Relaxed structures from a DFT study of Fe on W's site beside a vacancy of Se in free-standing monolayer 2H-WSe2

They can include metastable forms and reference structures, such as a clean host or a free molecule. Learned potentials proposed many of the starting structures, and made any amorphous part.

A slab (FeSe71W35, charge -2, net moment 2 μB), relaxed in r2SCAN+rVV10:
107
Lattice="19.7951 0 0 -9.8975 17.143 0 0 0 19" pbc="T T F"
Se 3.263 1.923 7.816
Se 16.52 1.931 7.81
Se -1.659 4.792 7.785
Se 1.654 4.792 7.783
Se -0.001 7.655 7.836
Se -6.575 13.303 7.83
Se 6.581 13.31 7.831
Se 9.897 13.288 7.833
Se -8.235 16.129 7.786
Se 8.251 16.146 7.798
Se -4.943 16.181 7.829
Se 4.948 16.186 7.829
Se -0.005 1.765 7.873
Se 6.582 1.911 7.869
Se 9.896 1.911 7.888
Se 13.208 1.913 7.87
Se 4.942 4.763 7.868
Se 8.242 4.757 7.894
Se 11.548 4.758 7.894
Se 14.848 4.767 7.867
Se -3.301 7.626 7.862
Se 3.299 7.625 7.863
Se 6.593 7.611 7.886
Se 9.896 7.607 7.894
Se 13.199 7.612 7.886
Se -4.944 10.467 7.875
Se -1.649 10.491 7.863
Se 1.651 10.491 7.863
Se 4.946 10.47 7.875
Se 8.241 10.455 7.878
Se 11.553 10.455 7.878
Se -3.292 13.333 7.865
Se 0.002 13.344 7.868
Se 3.296 13.335 7.866
Se -1.649 16.198 7.872
Se 1.651 16.2 7.872
Fe 9.92 16.939 9.315
W -1.545 2.917 9.401
W 1.524 2.921 9.4
W 3.298 0.009 9.457
W 9.898 0.002 9.541
W 16.494 0.028 9.457
W 8.231 2.848 9.549
W 11.559 2.85 9.549
W 4.904 2.856 9.511
W 14.885 2.861 9.511
W -3.273 5.713 9.515
W -0.001 5.727 9.469
W 3.269 5.71 9.515
W 6.581 5.708 9.547
W 13.209 5.71 9.548
W -4.938 8.566 9.542
W -1.647 8.582 9.519
W 1.646 8.581 9.519
W 4.938 8.566 9.542
W -6.588 11.43 9.533
W -3.296 11.431 9.533
W 0.001 11.438 9.53
W 3.298 11.432 9.533
W 6.59 11.434 9.533
W 9.898 11.416 9.528
W 8.239 14.234 9.479
W 11.562 14.226 9.477
W -4.956 14.284 9.512
W -1.649 14.291 9.532
W 1.651 14.292 9.532
W 4.961 14.289 9.512
W -3.321 17.14 9.522
W 3.322 17.141 9.522
W 9.896 5.705 9.559
W 8.24 8.56 9.551
W 11.552 8.561 9.551
Se -8.353 16.263 11.022
Se 8.368 16.281 11.014
Se 3.131 1.915 11.104
Se 16.651 1.922 11.111
Se 6.544 1.899 11.191
Se 9.895 1.901 11.209
Se 13.246 1.9 11.191
Se -1.58 4.72 11.156
Se 1.575 4.719 11.158
Se 4.905 4.744 11.188
Se 14.885 4.749 11.189
Se 8.231 4.751 11.214
Se 11.56 4.752 11.214
Se -3.275 7.604 11.191
Se -0.001 7.607 11.165
Se 3.274 7.603 11.19
Se 6.581 7.612 11.212
Se 9.896 7.614 11.217
Se 13.211 7.613 11.212
Se -4.943 10.478 11.2
Se -1.646 10.478 11.193
Se 1.648 10.478 11.193
Se 4.944 10.479 11.2
Se 8.244 10.479 11.2
Se 11.551 10.479 11.2
Se -6.605 13.35 11.188
Se -3.309 13.344 11.188
Se 0.001 13.341 11.197
Se 3.312 13.346 11.188
Se 9.899 13.342 11.162
Se 6.611 13.355 11.188
Se -4.999 16.202 11.164
Se -1.667 16.197 11.194
Se 1.669 16.198 11.194
Se 5.004 16.207 11.164

A slab (FeSe71W35, charge -2, net moment 4 μB), relaxed in HSE06:
107
Lattice="19.7233 0 0 -9.8616 17.0809 0 0 0 19" pbc="T T F"
Se 0 1.872 7.767
Se 3.279 1.907 7.821
Se 16.444 1.908 7.821
Se -1.662 4.775 7.797
Se 1.662 4.775 7.797
Se -8.193 16.089 7.808
Se 8.194 16.089 7.809
Se 6.571 1.905 7.881
Se 9.862 1.905 7.9
Se 13.152 1.905 7.881
Se 8.218 4.748 7.908
Se 11.505 4.748 7.908
Se 4.935 4.752 7.879
Se 14.788 4.752 7.879
Se -3.292 7.599 7.882
Se 0 7.621 7.854
Se 3.292 7.599 7.882
Se 6.575 7.593 7.907
Se 9.862 7.591 7.916
Se 13.148 7.593 7.907
Se -4.93 10.434 7.899
Se -1.645 10.448 7.885
Se 1.645 10.448 7.885
Se 4.93 10.434 7.899
Se 8.216 10.432 7.909
Se 11.507 10.432 7.909
Se -6.566 13.267 7.875
Se -3.283 13.281 7.888
Se 0 13.288 7.887
Se 3.283 13.281 7.888
Se 6.566 13.268 7.875
Se 9.861 13.266 7.88
Se -4.912 16.121 7.852
Se -1.638 16.133 7.885
Se 1.638 16.134 7.885
Se 4.912 16.121 7.852
Fe 0.001 0.088 9.409
W -1.546 2.88 9.391
W 1.546 2.88 9.39
W 3.299 0.011 9.473
W 6.57 -0.002 9.534
W 13.153 -0.002 9.534
W 16.424 0.012 9.473
W 4.9 2.852 9.519
W 14.823 2.852 9.519
W -3.269 5.686 9.525
W 0 5.693 9.477
W 3.268 5.686 9.525
W -1.64 8.542 9.535
W 1.64 8.542 9.535
W 0 11.39 9.548
W -4.932 14.237 9.535
W -1.642 14.236 9.548
W 1.642 14.236 9.548
W 4.932 14.237 9.535
W 8.215 14.204 9.523
W 11.508 14.204 9.523
W 9.862 0.001 9.551
W 8.208 2.844 9.558
W 11.515 2.844 9.558
W 6.564 5.692 9.56
W 9.862 5.691 9.572
W 13.159 5.692 9.56
W -4.922 8.537 9.56
W 4.922 8.537 9.56
W 8.214 8.537 9.572
W 11.509 8.537 9.572
W -6.563 11.389 9.56
W -3.284 11.387 9.553
W 3.284 11.387 9.553
W 6.562 11.389 9.56
W 9.862 11.388 9.562
Se 3.148 1.909 11.112
Se 16.575 1.909 11.113
Se -1.578 4.68 11.145
Se 1.578 4.679 11.145
Se -8.263 16.208 11.094
Se 8.263 16.208 11.094
Se 6.531 1.896 11.196
Se 9.862 1.896 11.214
Se 13.192 1.896 11.196
Se 4.896 4.729 11.196
Se 8.206 4.737 11.222
Se 11.518 4.737 11.222
Se 14.827 4.729 11.197
Se -3.264 7.569 11.202
Se 0 7.563 11.174
Se 3.264 7.569 11.201
Se 6.561 7.586 11.225
Se 9.862 7.59 11.233
Se 13.162 7.586 11.225
Se -4.922 10.438 11.22
Se -1.639 10.432 11.207
Se 1.639 10.432 11.207
Se 4.922 10.438 11.22
Se 8.213 10.446 11.224
Se 11.51 10.446 11.224
Se -6.578 13.304 11.207
Se -3.293 13.294 11.205
Se 0 13.288 11.209
Se 3.293 13.294 11.205
Se 6.578 13.304 11.207
Se 9.862 13.308 11.201
Se -1.654 16.137 11.204
Se 1.654 16.137 11.204
Se -4.961 16.154 11.175
Se 4.961 16.154 11.175

A slab (FeSe71W35, charge -2, net moment 2 μB), relaxed in HSE06:
107
Lattice="19.7233 0 0 -9.8616 17.0809 0 0 0 19" pbc="T T F"
Se -0.003 1.805 7.846
Se 3.267 1.918 7.815
Se 16.448 1.923 7.813
Se -1.66 4.782 7.785
Se 1.656 4.784 7.783
Se -0.001 7.63 7.84
Se 9.861 13.241 7.847
Se -6.551 13.254 7.841
Se 6.554 13.259 7.842
Se -8.189 16.071 7.793
Se -4.916 16.12 7.835
Se 4.919 16.124 7.837
Se 8.198 16.082 7.802
Se 6.565 1.904 7.875
Se 9.86 1.904 7.894
Se 13.155 1.905 7.876
Se 8.215 4.742 7.899
Se 11.505 4.742 7.899
Se 4.93 4.751 7.871
Se 14.79 4.753 7.872
Se -3.291 7.601 7.868
Se 3.289 7.601 7.868
Se 6.571 7.586 7.892
Se 9.86 7.581 7.901
Se 13.15 7.587 7.892
Se -4.926 10.43 7.882
Se 4.926 10.432 7.882
Se 8.211 10.419 7.887
Se 11.511 10.418 7.886
Se -1.644 10.453 7.87
Se 1.644 10.454 7.87
Se -3.279 13.284 7.874
Se 0.001 13.294 7.877
Se 3.281 13.286 7.875
Se -1.641 16.138 7.879
Se 1.642 16.139 7.88
Fe 9.875 16.862 9.331
W -1.555 2.909 9.393
W 1.542 2.912 9.389
W 3.304 0.017 9.458
W 9.861 0.002 9.546
W 16.418 0.029 9.461
W 4.894 2.851 9.51
W 14.825 2.853 9.512
W -3.265 5.694 9.515
W -0.001 5.706 9.465
W 3.261 5.693 9.515
W 6.56 5.69 9.549
W 13.159 5.691 9.55
W -4.922 8.536 9.545
W 4.921 8.536 9.545
W -1.642 8.551 9.521
W 1.64 8.551 9.521
W -6.563 11.386 9.538
W -3.284 11.388 9.538
W 0 11.395 9.535
W 3.284 11.389 9.538
W 6.563 11.388 9.538
W 9.861 11.373 9.534
W -4.936 14.233 9.518
W -1.643 14.239 9.538
W 1.643 14.24 9.538
W 4.938 14.236 9.518
W 8.204 14.177 9.488
W 11.522 14.171 9.487
W -3.303 17.077 9.526
W 3.303 17.078 9.527
W 8.204 2.841 9.551
W 11.515 2.842 9.552
W 9.86 5.686 9.561
W 8.211 8.53 9.555
W 11.51 8.53 9.555
Se -8.305 16.197 11.033
Se 8.314 16.208 11.03
Se 3.134 1.915 11.1
Se 16.58 1.919 11.107
Se -1.576 4.703 11.146
Se 1.572 4.702 11.147
Se 6.524 1.894 11.189
Se 9.86 1.896 11.209
Se 13.195 1.895 11.19
Se 4.89 4.731 11.185
Se 8.202 4.736 11.213
Se 11.517 4.737 11.214
Se 14.829 4.734 11.187
Se -3.264 7.577 11.19
Se -0.001 7.575 11.161
Se 3.263 7.576 11.189
Se 6.559 7.585 11.212
Se 9.86 7.587 11.217
Se 13.162 7.586 11.212
Se -4.924 10.438 11.202
Se -1.64 10.438 11.194
Se 1.64 10.438 11.194
Se 4.924 10.44 11.202
Se 8.213 10.441 11.201
Se 11.509 10.44 11.201
Se -6.579 13.297 11.191
Se -3.296 13.294 11.19
Se 0 13.291 11.198
Se 3.297 13.296 11.19
Se 6.582 13.301 11.191
Se 9.862 13.291 11.165
Se -4.974 16.145 11.167
Se -1.659 16.139 11.196
Se 1.659 16.139 11.196
Se 4.977 16.148 11.168

A slab (FeSe71W35, charge +2), relaxed in HSE06:
107
Lattice="19.7233 0 0 -9.8616 17.0809 0 0 0 19" pbc="T T F"
Se 3.273 1.927 7.805
Se 16.451 1.927 7.805
Se -1.665 4.747 7.811
Se 1.665 4.747 7.811
Se -6.575 13.28 7.836
Se -3.287 13.283 7.848
Se 3.287 13.283 7.848
Se 6.574 13.279 7.836
Se 9.862 13.265 7.83
Se -8.27 16.136 7.812
Se -4.947 16.139 7.848
Se 4.947 16.139 7.848
Se 8.269 16.135 7.812
Se 6.568 1.908 7.857
Se 9.862 1.904 7.864
Se 13.155 1.908 7.857
Se 4.93 4.744 7.868
Se 8.218 4.747 7.867
Se 11.505 4.747 7.867
Se 14.794 4.744 7.868
Se -3.295 7.591 7.86
Se 0 7.576 7.87
Se 3.295 7.591 7.86
Se 6.577 7.589 7.865
Se 9.862 7.588 7.869
Se 13.147 7.589 7.865
Se -4.935 10.436 7.863
Se -1.645 10.434 7.858
Se 1.645 10.434 7.858
Se 4.935 10.436 7.862
Se 8.218 10.431 7.857
Se 11.505 10.431 7.857
Se 0 13.285 7.857
Se -1.647 16.137 7.854
Se 1.647 16.137 7.854
Se 0 1.798 7.989
Fe 9.861 16.949 9.341
W 3.221 0.013 9.478
W 6.563 0.012 9.511
W 9.862 0.001 9.52
W 13.161 0.012 9.511
W 16.502 0.013 9.478
W 4.906 2.833 9.524
W 8.211 2.848 9.527
W 11.512 2.847 9.527
W 14.818 2.832 9.524
W 1.669 2.88 9.458
W 18.055 2.88 9.458
W 0 5.635 9.505
W -3.274 5.689 9.524
W 3.274 5.69 9.524
W 6.573 5.694 9.531
W 9.862 5.691 9.533
W 13.15 5.694 9.531
W -1.65 8.534 9.522
W 1.65 8.534 9.522
W 4.934 8.537 9.528
W 8.217 8.541 9.529
W 11.506 8.541 9.529
W 14.789 8.537 9.528
W -3.289 11.391 9.519
W 0 11.382 9.519
W 3.289 11.391 9.519
W 6.585 11.395 9.518
W 9.862 11.389 9.515
W 13.138 11.395 9.518
W -4.942 14.233 9.502
W -1.651 14.237 9.514
W 1.651 14.237 9.514
W 4.942 14.233 9.502
W -8.23 14.253 9.481
W 8.23 14.253 9.481
Se -4.975 16.145 11.146
Se 4.974 16.145 11.146
Se -8.35 16.237 11.052
Se 8.348 16.237 11.052
Se 3.21 1.892 11.159
Se 6.56 1.892 11.184
Se 9.862 1.895 11.186
Se 13.163 1.892 11.184
Se 16.513 1.891 11.159
Se -1.624 4.704 11.174
Se 1.624 4.704 11.174
Se 4.923 4.74 11.181
Se 8.216 4.741 11.195
Se 11.507 4.741 11.195
Se 14.8 4.74 11.181
Se -3.286 7.59 11.19
Se 0 7.562 11.168
Se 3.286 7.59 11.19
Se 6.575 7.593 11.195
Se 9.862 7.593 11.194
Se 13.148 7.593 11.195
Se -4.937 10.448 11.182
Se -1.645 10.437 11.183
Se 1.645 10.437 11.183
Se 4.937 10.448 11.182
Se 8.221 10.447 11.186
Se 11.502 10.447 11.186
Se -6.595 13.312 11.167
Se -3.298 13.294 11.177
Se 0 13.289 11.175
Se 3.298 13.294 11.177
Se 6.594 13.312 11.167
Se 9.862 13.307 11.159
Se -1.655 16.134 11.177
Se 1.654 16.134 11.177

A slab (FeSe71W35, charge +2, net moment 2 μB), relaxed in HSE06:
107
Lattice="19.7233 0 0 -9.8616 17.0809 0 0 0 19" pbc="T T F"
Se 3.299 1.933 7.825
Se 16.445 1.908 7.823
Se -1.665 4.814 7.781
Se 1.674 4.793 7.796
Se 6.537 13.236 7.84
Se -6.546 13.251 7.835
Se 8.155 16.047 7.793
Se -8.194 16.083 7.807
Se -4.911 16.127 7.835
Se 4.897 16.113 7.836
Se 6.581 1.915 7.868
Se 9.864 1.909 7.881
Se 13.15 1.912 7.864
Se 8.223 4.75 7.889
Se 11.507 4.749 7.888
Se 4.944 4.759 7.879
Se 14.79 4.753 7.875
Se -3.298 7.608 7.874
Se 0.003 7.612 7.87
Se 3.3 7.604 7.874
Se 6.581 7.59 7.884
Se 9.864 7.584 7.891
Se 13.147 7.59 7.881
Se -4.929 10.432 7.878
Se -1.645 10.448 7.869
Se 1.642 10.447 7.87
Se 4.926 10.426 7.88
Se 8.214 10.416 7.875
Se 11.509 10.418 7.876
Se 9.864 13.248 7.851
Se -3.281 13.286 7.869
Se -0.003 13.291 7.872
Se 3.272 13.278 7.866
Se -1.642 16.143 7.87
Se 1.636 16.14 7.871
Se -0.002 1.79 8.105
W -1.65 3.001 9.432
Fe 9.829 16.727 9.367
W 3.304 0.021 9.469
W 6.563 0.011 9.524
W 9.86 0.01 9.539
W 13.157 0.01 9.522
W 8.217 2.85 9.547
W 11.516 2.846 9.545
W 14.813 2.844 9.518
W 4.924 2.853 9.526
W 1.668 2.972 9.45
W -3.266 5.698 9.531
W 0.002 5.666 9.501
W 3.274 5.701 9.536
W 13.156 5.698 9.547
W 4.936 8.535 9.547
W 14.787 8.539 9.545
W -1.65 8.552 9.531
W 1.654 8.551 9.532
W -6.576 11.388 9.535
W -3.286 11.391 9.536
W -0.003 11.392 9.536
W 3.283 11.388 9.538
W 6.574 11.375 9.537
W 9.86 11.37 9.531
W -8.176 14.199 9.491
W -4.943 14.238 9.517
W -1.645 14.245 9.533
W 1.641 14.24 9.533
W 4.927 14.226 9.518
W 8.173 14.194 9.491
W 6.556 17.062 9.472
W 6.578 5.7 9.551
W 9.865 5.691 9.555
W 8.218 8.536 9.552
W 11.511 8.534 9.55
Se 3.198 1.916 11.148
Se 16.555 1.91 11.129
Se -8.283 16.186 11.069
Se 8.237 16.16 11.085
Se 6.557 1.9 11.199
Se 9.866 1.9 11.208
Se 13.179 1.899 11.195
Se 1.618 4.747 11.198
Se 4.922 4.744 11.196
Se 8.218 4.743 11.216
Se 11.516 4.741 11.213
Se 14.813 4.736 11.19
Se -1.607 4.751 11.203
Se -3.282 7.594 11.2
Se 0.002 7.58 11.172
Se 3.283 7.594 11.204
Se 6.575 7.592 11.219
Se 9.866 7.589 11.217
Se 13.154 7.59 11.218
Se -4.93 10.444 11.202
Se -1.644 10.444 11.202
Se 1.639 10.442 11.202
Se 4.927 10.438 11.205
Se 8.22 10.437 11.208
Se 11.506 10.439 11.204
Se -6.57 13.291 11.196
Se -3.295 13.298 11.19
Se -0.003 13.294 11.197
Se 3.285 13.291 11.195
Se 6.563 13.279 11.195
Se 9.864 13.295 11.156
Se -4.959 16.146 11.173
Se -1.655 16.143 11.195
Se 1.651 16.141 11.193
Se 4.94 16.134 11.172

A slab (FeSe71W35, charge +1, net moment 1 μB), relaxed in HSE06:
107
Lattice="19.7233 0 0 -9.8616 17.0809 0 0 0 19" pbc="T T F"
Se 0 1.816 7.835
Se 3.272 1.921 7.818
Se 16.451 1.921 7.818
Se -1.661 4.768 7.784
Se 1.661 4.768 7.784
Se 0 7.614 7.842
Se -6.555 13.262 7.843
Se 6.555 13.261 7.843
Se -8.225 16.1 7.82
Se -4.917 16.125 7.831
Se 4.917 16.125 7.831
Se 8.224 16.1 7.82
Se 6.572 1.909 7.863
Se 9.862 1.908 7.881
Se 13.152 1.909 7.864
Se 4.937 4.75 7.867
Se 8.218 4.747 7.889
Se 11.505 4.747 7.889
Se 14.786 4.75 7.867
Se -3.295 7.593 7.866
Se 3.295 7.592 7.866
Se 6.577 7.588 7.884
Se 9.862 7.585 7.894
Se 13.146 7.588 7.884
Se -4.933 10.431 7.879
Se -1.646 10.446 7.864
Se 1.646 10.446 7.864
Se 4.932 10.431 7.879
Se 8.216 10.423 7.882
Se 11.507 10.423 7.882
Se -3.283 13.285 7.866
Se 0 13.291 7.867
Se 3.283 13.284 7.866
Se 9.861 13.26 7.854
Se -1.641 16.14 7.867
Se 1.641 16.141 7.867
W -1.545 2.9 9.4
W 1.545 2.899 9.4
Fe 9.861 16.992 9.377
W 3.29 0.014 9.463
W 6.56 0.007 9.518
W 9.862 0.007 9.534
W 13.163 0.007 9.518
W 16.433 0.014 9.464
W 4.906 2.85 9.512
W 8.208 2.845 9.543
W 11.515 2.845 9.543
W 14.817 2.85 9.512
W -3.266 5.677 9.516
W 0 5.676 9.468
W 3.266 5.677 9.516
W 6.566 5.693 9.545
W 13.157 5.693 9.545
W -1.645 8.541 9.518
W 1.644 8.541 9.518
W 4.929 8.533 9.542
W 14.794 8.533 9.542
W -6.577 11.391 9.537
W -3.287 11.389 9.532
W 0 11.39 9.527
W 3.287 11.389 9.532
W 6.577 11.391 9.537
W 9.862 11.381 9.537
W -8.195 14.211 9.497
W -4.941 14.24 9.515
W -1.645 14.241 9.528
W 1.644 14.242 9.528
W 4.94 14.24 9.516
W 8.195 14.211 9.497
W 9.862 5.689 9.555
W 8.214 8.536 9.552
W 11.509 8.536 9.552
Se 3.149 1.92 11.111
Se 16.574 1.92 11.111
Se -8.293 16.222 11.054
Se 8.292 16.222 11.054
Se 6.538 1.897 11.189
Se 9.862 1.898 11.203
Se 13.186 1.897 11.189
Se -1.577 4.693 11.152
Se 1.577 4.693 11.151
Se 4.903 4.731 11.188
Se 8.208 4.739 11.211
Se 11.515 4.739 11.211
Se 14.82 4.731 11.188
Se -3.269 7.571 11.186
Se 0 7.564 11.158
Se 3.269 7.571 11.186
Se 6.565 7.586 11.213
Se 9.862 7.588 11.216
Se 13.158 7.587 11.213
Se -4.927 10.439 11.198
Se -1.641 10.434 11.189
Se 1.641 10.434 11.189
Se 4.927 10.439 11.198
Se 8.217 10.442 11.206
Se 11.506 10.442 11.206
Se -6.574 13.303 11.193
Se -3.294 13.296 11.185
Se 0 13.29 11.19
Se 3.293 13.296 11.185
Se 6.574 13.303 11.193
Se 9.861 13.307 11.168
Se -4.963 16.15 11.166
Se -1.656 16.141 11.188
Se 1.656 16.141 11.188
Se 4.963 16.15 11.166

A slab (FeSe71W35, charge +2, net moment 2 μB), relaxed in rev-vdW-DF2:
107
Lattice="19.8263 0 0 -9.9132 17.1701 0 0 0 19" pbc="T T F"
Se -0.001 1.774 7.817
Se 3.28 1.93 7.787
Se 6.603 1.917 7.834
Se 9.913 1.912 7.85
Se 13.223 1.917 7.835
Se 16.546 1.931 7.787
Se -1.661 4.758 7.778
Se 1.661 4.757 7.779
Se 4.956 4.764 7.837
Se 14.87 4.764 7.838
Se -3.307 7.622 7.837
Se 0 7.629 7.82
Se 3.307 7.621 7.837
Se -4.961 10.483 7.844
Se -1.656 10.491 7.835
Se 1.656 10.491 7.835
Se 4.961 10.483 7.844
Se 8.259 10.482 7.842
Se 11.568 10.482 7.842
Se -6.605 13.344 7.808
Se 6.605 13.345 7.809
Se 9.913 13.334 7.806
Se -3.302 13.352 7.832
Se 0 13.353 7.836
Se 3.302 13.353 7.832
Se -8.296 16.214 7.783
Se -4.957 16.212 7.805
Se -1.654 16.223 7.835
Se 1.655 16.223 7.835
Se 4.958 16.212 7.806
Se 8.297 16.215 7.784
Se 8.258 4.769 7.855
Se 11.568 4.769 7.855
Se 6.612 7.625 7.85
Se 9.913 7.622 7.857
Se 13.215 7.625 7.851
Fe 9.914 17.079 9.318
W -1.561 2.862 9.422
W 1.561 2.861 9.422
W 3.277 0.019 9.454
W 6.59 0.005 9.508
W 9.913 -0.002 9.524
W 13.237 0.006 9.509
W 16.55 0.019 9.455
W 4.927 2.854 9.508
W 8.252 2.859 9.532
W 11.574 2.859 9.533
W 14.899 2.854 9.51
W -3.287 5.7 9.512
W 0 5.686 9.475
W 3.287 5.7 9.511
W 6.597 5.718 9.534
W 9.913 5.715 9.541
W 13.229 5.718 9.535
W -1.649 8.575 9.512
W 1.649 8.575 9.512
W 4.955 8.572 9.529
W 8.261 8.584 9.536
W 11.565 8.583 9.536
W 14.872 8.573 9.529
W -3.309 11.447 9.519
W 0 11.44 9.517
W 3.309 11.447 9.519
W 9.913 11.448 9.516
W -6.615 11.458 9.519
W 6.615 11.458 9.52
W -8.264 14.321 9.473
W -4.972 14.31 9.5
W -1.654 14.314 9.516
W 1.654 14.314 9.516
W 4.973 14.31 9.501
W 8.265 14.322 9.473
Se -8.386 16.345 11.037
Se 8.387 16.345 11.037
Se 3.178 1.914 11.142
Se 16.649 1.915 11.142
Se 6.576 1.902 11.201
Se 9.913 1.902 11.212
Se 13.25 1.902 11.202
Se -1.596 4.699 11.167
Se 1.596 4.698 11.167
Se 4.931 4.751 11.203
Se 8.25 4.763 11.22
Se 11.576 4.763 11.22
Se 14.895 4.751 11.204
Se -3.288 7.608 11.2
Se 0 7.593 11.179
Se 3.288 7.608 11.199
Se 6.604 7.627 11.218
Se 9.913 7.628 11.222
Se 13.223 7.627 11.219
Se -4.96 10.495 11.203
Se -1.654 10.485 11.198
Se 1.654 10.485 11.198
Se 4.96 10.494 11.203
Se 8.262 10.504 11.208
Se 11.565 10.504 11.209
Se -6.631 13.388 11.189
Se -3.316 13.365 11.193
Se 0 13.354 11.197
Se 3.316 13.364 11.193
Se 6.631 13.388 11.189
Se 9.914 13.388 11.172
Se -5.004 16.229 11.168
Se -1.669 16.221 11.198
Se 1.669 16.221 11.198
Se 5.004 16.23 11.169

A slab (FeSe71W35, charge +1, net moment 1 μB), relaxed in rev-vdW-DF2:
107
Lattice="19.8263 0 0 -9.9132 17.1701 0 0 0 19" pbc="T T F"
Se 0 1.782 7.825
Se 3.281 1.932 7.79
Se 6.602 1.919 7.836
Se 13.224 1.919 7.836
Se 16.545 1.932 7.79
Se -1.66 4.761 7.779
Se 1.66 4.76 7.779
Se 4.958 4.769 7.842
Se 14.869 4.769 7.842
Se -3.31 7.624 7.84
Se 0 7.633 7.826
Se 3.309 7.623 7.84
Se -4.961 10.488 7.847
Se -1.655 10.493 7.837
Se 1.655 10.493 7.837
Se 4.96 10.488 7.847
Se 8.261 10.484 7.846
Se 11.566 10.484 7.846
Se -6.604 13.348 7.816
Se 6.604 13.348 7.816
Se 9.913 13.339 7.809
Se -3.304 13.354 7.833
Se 0 13.358 7.838
Se 3.304 13.354 7.833
Se -8.301 16.219 7.793
Se -4.956 16.217 7.808
Se -1.653 16.225 7.838
Se 1.653 16.225 7.838
Se 4.957 16.217 7.808
Se 8.301 16.219 7.793
Se 9.913 1.917 7.851
Se 8.261 4.772 7.858
Se 11.566 4.772 7.858
Se 6.611 7.628 7.853
Se 9.913 7.627 7.86
Se 13.216 7.628 7.853
Fe 9.913 17.092 9.326
W -1.566 2.867 9.423
W 1.566 2.866 9.423
W 3.277 0.02 9.457
W 6.591 0.009 9.509
W 9.913 0.006 9.524
W 13.235 0.009 9.509
W 16.55 0.02 9.457
W 4.929 2.857 9.51
W 8.25 2.86 9.533
W 11.576 2.86 9.533
W 14.898 2.857 9.51
W -3.283 5.701 9.513
W 0 5.685 9.477
W 3.283 5.7 9.513
W 6.601 5.722 9.535
W 9.913 5.721 9.542
W 13.225 5.722 9.535
W -1.654 8.578 9.513
W 1.654 8.578 9.513
W 4.955 8.578 9.53
W 8.259 8.585 9.537
W 11.567 8.585 9.537
W 14.871 8.578 9.53
W -3.306 11.449 9.52
W 0 11.446 9.517
W 3.306 11.449 9.52
W 6.616 11.457 9.522
W 9.913 11.454 9.519
W 13.21 11.457 9.522
W -8.267 14.324 9.477
W -4.969 14.317 9.502
W -1.657 14.315 9.517
W 1.657 14.315 9.517
W 4.969 14.317 9.502
W 8.267 14.324 9.477
Se -8.387 16.347 11.038
Se 8.387 16.347 11.038
Se 3.181 1.916 11.142
Se 16.646 1.916 11.142
Se 6.576 1.905 11.201
Se 9.913 1.907 11.211
Se 13.251 1.905 11.201
Se -1.596 4.702 11.17
Se 1.595 4.702 11.17
Se 4.933 4.756 11.201
Se 8.253 4.765 11.219
Se 11.574 4.765 11.219
Se 14.894 4.756 11.201
Se -3.29 7.61 11.199
Se 0 7.597 11.175
Se 3.29 7.61 11.199
Se 6.602 7.63 11.219
Se 9.913 7.632 11.221
Se 13.224 7.63 11.219
Se -4.959 10.499 11.203
Se -1.652 10.487 11.198
Se 1.652 10.487 11.198
Se 4.959 10.499 11.203
Se 8.263 10.505 11.209
Se 11.563 10.505 11.209
Se -6.628 13.39 11.187
Se -3.316 13.366 11.193
Se 0 13.359 11.196
Se 3.316 13.366 11.193
Se 6.628 13.39 11.187
Se 9.913 13.391 11.176
Se -5.001 16.235 11.17
Se -1.667 16.223 11.196
Se 1.667 16.223 11.196
Se 5.001 16.235 11.169

A slab (FeSe71W35), relaxed in rev-vdW-DF2:
107
Lattice="19.8263 0 0 -9.9132 17.1701 0 0 0 19" pbc="T T F"
Se 0 1.737 7.815
Se 3.27 1.934 7.808
Se 6.599 1.917 7.842
Se 13.227 1.918 7.843
Se 16.556 1.934 7.808
Se -1.654 4.761 7.78
Se 1.654 4.759 7.781
Se 4.955 4.768 7.848
Se 14.871 4.768 7.848
Se -3.307 7.622 7.843
Se 0 7.643 7.82
Se 3.307 7.621 7.843
Se -4.958 10.486 7.849
Se -1.655 10.496 7.838
Se 1.655 10.496 7.838
Se 4.957 10.485 7.849
Se 8.259 10.481 7.848
Se 11.568 10.481 7.847
Se -6.6 13.343 7.814
Se 6.6 13.343 7.814
Se 9.913 13.333 7.801
Se -3.302 13.355 7.836
Se 0 13.36 7.842
Se 3.302 13.355 7.836
Se -8.28 16.207 7.776
Se -4.953 16.217 7.809
Se -1.652 16.226 7.845
Se 1.652 16.226 7.845
Se 4.954 16.218 7.809
Se 8.281 16.207 7.776
Se 9.913 1.917 7.862
Se 8.259 4.769 7.867
Se 11.568 4.769 7.867
Se 6.609 7.625 7.858
Se 9.913 7.623 7.866
Se 13.218 7.625 7.858
Fe 9.913 17.018 9.28
W -1.514 2.881 9.425
W 1.514 2.879 9.425
W 3.281 0.013 9.456
W 6.591 0.006 9.514
W 9.913 0.004 9.531
W 13.236 0.006 9.514
W 16.545 0.013 9.456
W 4.927 2.859 9.513
W 8.247 2.857 9.541
W 11.579 2.857 9.541
W 14.899 2.859 9.513
W -3.276 5.699 9.515
W 0 5.705 9.474
W 3.276 5.698 9.515
W 6.597 5.721 9.541
W 9.913 5.719 9.549
W 13.229 5.721 9.541
W -4.952 8.578 9.533
W -1.651 8.582 9.513
W 1.651 8.582 9.513
W 4.952 8.578 9.533
W 8.258 8.583 9.541
W 11.568 8.583 9.541
W -3.305 11.45 9.522
W 0 11.448 9.519
W 3.305 11.45 9.522
W -6.613 11.455 9.521
W 6.613 11.455 9.521
W 9.913 11.451 9.515
W -8.266 14.323 9.465
W -4.967 14.316 9.502
W -1.656 14.314 9.521
W 1.656 14.314 9.521
W 4.968 14.316 9.502
W 8.266 14.322 9.465
Se -8.399 16.348 11.016
Se 8.4 16.347 11.016
Se 3.158 1.923 11.131
Se 16.669 1.923 11.131
Se 6.569 1.902 11.208
Se 9.913 1.906 11.217
Se 13.258 1.902 11.208
Se -1.578 4.707 11.178
Se 1.578 4.706 11.178
Se 4.925 4.753 11.204
Se 8.249 4.764 11.224
Se 11.577 4.764 11.224
Se 14.902 4.753 11.204
Se -3.285 7.608 11.199
Se 0 7.605 11.177
Se 3.285 7.608 11.199
Se 6.599 7.63 11.221
Se 9.913 7.632 11.224
Se 13.227 7.63 11.221
Se -4.958 10.499 11.204
Se -1.652 10.489 11.198
Se 1.652 10.489 11.198
Se 4.958 10.499 11.204
Se 8.263 10.507 11.207
Se 11.563 10.507 11.208
Se -6.633 13.391 11.181
Se -3.318 13.366 11.195
Se 0 13.358 11.2
Se 3.318 13.366 11.195
Se 6.633 13.391 11.181
Se 9.913 13.394 11.164
Se -5.004 16.232 11.171
Se -1.668 16.222 11.201
Se 1.668 16.222 11.201
Se 5.004 16.233 11.171
